Relaxed structures from a DFT study of the reaction CH3* + H* → CH2* + H2(g) (elimination from an adsorbed fragment; the group's H leaves with the other site's H) at two neighbouring top atoms (Ga-CH3 and Ga-H) on otherwise H-covered GaN(0001)

They can include metastable forms and reference structures, such as a clean host or a free molecule. Learned potentials proposed many of the starting structures, and made any amorphous part.

A slab (B3CF9Ga48H18N48), relaxed in r2SCAN+rVV10 with the first 45 atoms held:
127
Lattice="11.0051 0 0 -5.5026 9.5307 0 0 0 25" pbc="T T F"
F 3.091 1.156 6
F 8.459 2.099 6
F -0.544 3.099 6
F -2.412 4.332 6
F 2.956 5.276 6
F 4.958 6.276 6
F 3.091 7.509 6
F -2.546 8.453 6
F -0.544 9.453 6
B 3.668 0 6.457
B -1.834 3.177 6.457
B 3.668 6.354 6.457
H 9.171 0 6.987
H 0.917 1.588 6.987
H 6.42 1.588 6.987
H 3.668 3.177 6.987
H 0.917 4.765 6.987
H 6.42 4.765 6.987
H -1.834 6.354 6.987
H -4.585 7.942 6.987
H 0.917 7.942 6.987
N 3.668 0 7.997
N 9.171 0 7.997
N 0.917 1.588 7.997
N 6.42 1.588 7.997
N -1.834 3.177 7.997
N 3.668 3.177 7.997
N 0.917 4.765 7.997
N 6.42 4.765 7.997
N -1.834 6.354 7.997
N 3.668 6.354 7.997
N -4.585 7.942 7.997
N 0.917 7.942 7.997
Ga 1.834 0 8.635
Ga 7.337 0 8.635
Ga -0.917 1.588 8.635
Ga 4.586 1.588 8.635
Ga 1.834 3.177 8.635
Ga 7.337 3.177 8.635
Ga -0.917 4.765 8.635
Ga 4.585 4.765 8.635
Ga -3.668 6.354 8.635
Ga 1.834 6.354 8.635
Ga -0.917 7.942 8.635
Ga 4.585 7.942 8.635
N 7.343 0.003 10.569
N 4.592 1.59 10.576
N 10.086 1.583 10.577
N 1.833 3.179 10.564
N 7.334 3.18 10.587
N -0.927 4.767 10.576
N 4.592 4.765 10.577
N 7.331 6.35 10.569
N 1.838 6.363 10.576
N -0.913 7.935 10.578
N 4.584 7.947 10.587
N -3.673 9.525 10.576
Ga 9.174 0.003 11.244
Ga 0.912 1.583 11.211
Ga 6.425 1.588 11.229
Ga 3.675 3.179 11.211
Ga 9.173 3.17 11.235
Ga 0.908 4.78 11.197
Ga 6.416 4.764 11.245
Ga 3.673 6.349 11.236
Ga -1.842 6.355 11.226
Ga 0.921 7.949 11.226
Ga 6.417 7.937 11.229
Ga -1.833 9.528 11.217
N 0.919 1.586 13.139
N 3.67 3.174 13.139
N 0.898 4.798 13.115
N 9.179 0.008 13.192
N 6.431 1.584 13.164
N -1.824 3.162 13.21
N 6.409 4.762 13.192
N 3.676 6.337 13.21
N -1.855 6.357 13.162
N 6.418 7.931 13.164
N 0.925 7.962 13.162
N -1.831 9.526 13.176
Ga 1.818 3.206 13.748
Ga 4.599 1.607 13.79
Ga 7.317 3.172 13.823
Ga -0.911 4.794 13.796
Ga 1.806 6.363 13.796
Ga -0.903 7.917 13.801
Ga 4.6 7.957 13.823
Ga -3.691 9.528 13.79
Ga 7.344 0.008 13.868
Ga -0.869 1.563 13.858
Ga 4.584 4.711 13.858
Ga 7.327 6.351 13.868
N 1.781 3.269 15.6
N 4.602 1.597 15.736
N -0.929 4.803 15.75
N 1.808 6.383 15.75
N -3.684 9.521 15.736
N 7.358 0.017 15.782
N 7.333 3.17 15.783
N 7.312 6.344 15.782
N -0.901 7.914 15.762
N 4.593 7.943 15.783
N -0.821 1.573 15.871
N 4.55 4.674 15.871
Ga -1.829 9.521 16.038
Ga -1.808 3.172 16.065
Ga 3.659 6.329 16.065
Ga 6.423 1.573 16.518
Ga 1.107 1.672 16.53
Ga 3.501 3.054 16.53
Ga 0.914 4.77 16.45
Ga -1.872 6.356 16.52
Ga -4.574 7.932 16.518
Ga 0.934 7.976 16.52
Ga 6.425 4.764 16.552
Ga 3.667 9.525 16.552
C 2.442 2.125 18.002
H 0.917 4.766 18.002
H 6.356 1.61 18.067
H 6.439 4.737 18.103
H -1.834 6.36 18.068
H 0.912 7.945 18.068
H -4.572 8.008 18.067
H 3.683 9.5 18.103
H 2.927 1.284 18.512
H 2.055 2.794 18.771

A slab (B3CF9Ga48H18N48), relaxed in r2SCAN+rVV10 with the first 45 atoms held:
127
Lattice="11.0051 0 0 -5.5026 9.5307 0 0 0 25" pbc="T T F"
F 3.091 1.156 6
F 8.459 2.099 6
F -0.544 3.099 6
F -2.412 4.332 6
F 2.956 5.276 6
F 4.958 6.276 6
F 3.091 7.509 6
F -2.546 8.453 6
F -0.544 9.453 6
B 3.668 0 6.457
B -1.834 3.177 6.457
B 3.668 6.354 6.457
H 9.171 0 6.987
H 0.917 1.588 6.987
H 6.42 1.588 6.987
H 3.668 3.177 6.987
H 0.917 4.765 6.987
H 6.42 4.765 6.987
H -1.834 6.354 6.987
H -4.585 7.942 6.987
H 0.917 7.942 6.987
N 3.668 0 7.997
N 9.171 0 7.997
N 0.917 1.588 7.997
N 6.42 1.588 7.997
N -1.834 3.177 7.997
N 3.668 3.177 7.997
N 0.917 4.765 7.997
N 6.42 4.765 7.997
N -1.834 6.354 7.997
N 3.668 6.354 7.997
N -4.585 7.942 7.997
N 0.917 7.942 7.997
Ga 1.834 0 8.635
Ga 7.337 0 8.635
Ga -0.917 1.588 8.635
Ga 4.586 1.588 8.635
Ga 1.834 3.177 8.635
Ga 7.337 3.177 8.635
Ga -0.917 4.765 8.635
Ga 4.585 4.765 8.635
Ga -3.668 6.354 8.635
Ga 1.834 6.354 8.635
Ga -0.917 7.942 8.635
Ga 4.585 7.942 8.635
N 4.592 1.593 10.571
N 10.088 1.585 10.586
N 1.831 3.177 10.568
N 7.334 3.188 10.576
N -0.918 4.78 10.584
N 4.589 4.767 10.577
N -3.665 6.352 10.572
N 1.832 6.36 10.587
N -0.913 7.932 10.57
N 4.587 7.938 10.584
N -3.679 9.528 10.576
N 1.835 9.519 10.562
Ga 0.919 1.585 11.227
Ga 6.434 1.586 11.203
Ga -1.835 3.188 11.217
Ga 3.674 3.181 11.21
Ga 0.915 4.774 11.219
Ga 6.414 4.771 11.238
Ga 3.668 6.347 11.242
Ga 0.905 7.943 11.246
Ga 6.419 7.935 11.229
Ga -1.83 9.522 11.201
Ga 3.665 9.521 11.221
Ga -1.835 6.368 11.252
N 6.459 1.577 13.118
N 3.67 3.175 13.137
N -1.831 9.522 13.131
N 0.922 1.587 13.183
N -1.832 3.195 13.187
N 0.917 4.776 13.156
N 6.404 4.77 13.183
N 3.667 6.337 13.22
N -1.839 6.382 13.196
N 6.423 7.924 13.164
N 0.891 7.952 13.188
N 3.665 9.514 13.161
Ga 4.617 1.575 13.745
Ga 10.07 1.567 13.751
Ga 1.855 3.206 13.788
Ga 7.302 3.173 13.794
Ga -0.902 4.815 13.811
Ga 1.797 6.37 13.821
Ga 4.605 7.951 13.82
Ga -3.64 9.494 13.787
Ga 1.83 9.525 13.848
Ga 4.586 4.71 13.861
Ga 7.334 6.347 13.875
Ga -0.936 7.979 13.913
N 4.694 1.592 15.598
N 1.834 3.193 15.73
N 7.33 3.193 15.747
N -3.674 9.504 15.732
N 10.069 1.577 15.769
N -0.896 4.816 15.775
N 7.32 6.344 15.79
N 1.792 6.358 15.781
N 4.591 7.934 15.781
N 1.859 9.516 15.757
N 4.547 4.674 15.872
N -0.963 8.022 15.866
Ga 0.934 1.581 16.035
Ga -1.838 3.221 16.035
Ga 3.65 6.322 16.075
Ga 6.434 1.568 16.447
Ga 3.665 0.181 16.523
Ga 3.654 2.96 16.531
Ga 0.927 4.757 16.52
Ga 6.427 4.767 16.546
Ga -4.572 7.926 16.519
Ga 0.892 7.987 16.539
Ga 3.631 9.495 16.529
Ga -1.864 6.408 16.55
C 3.365 1.57 17.99
H 6.439 1.609 17.998
H 9.23 0.026 18.073
H 0.961 4.68 18.07
H 6.439 4.716 18.096
H -1.848 6.303 18.097
H 0.98 7.947 18.087
H -4.577 8.006 18.068
H 2.393 1.565 18.5
H 4.136 1.571 18.761
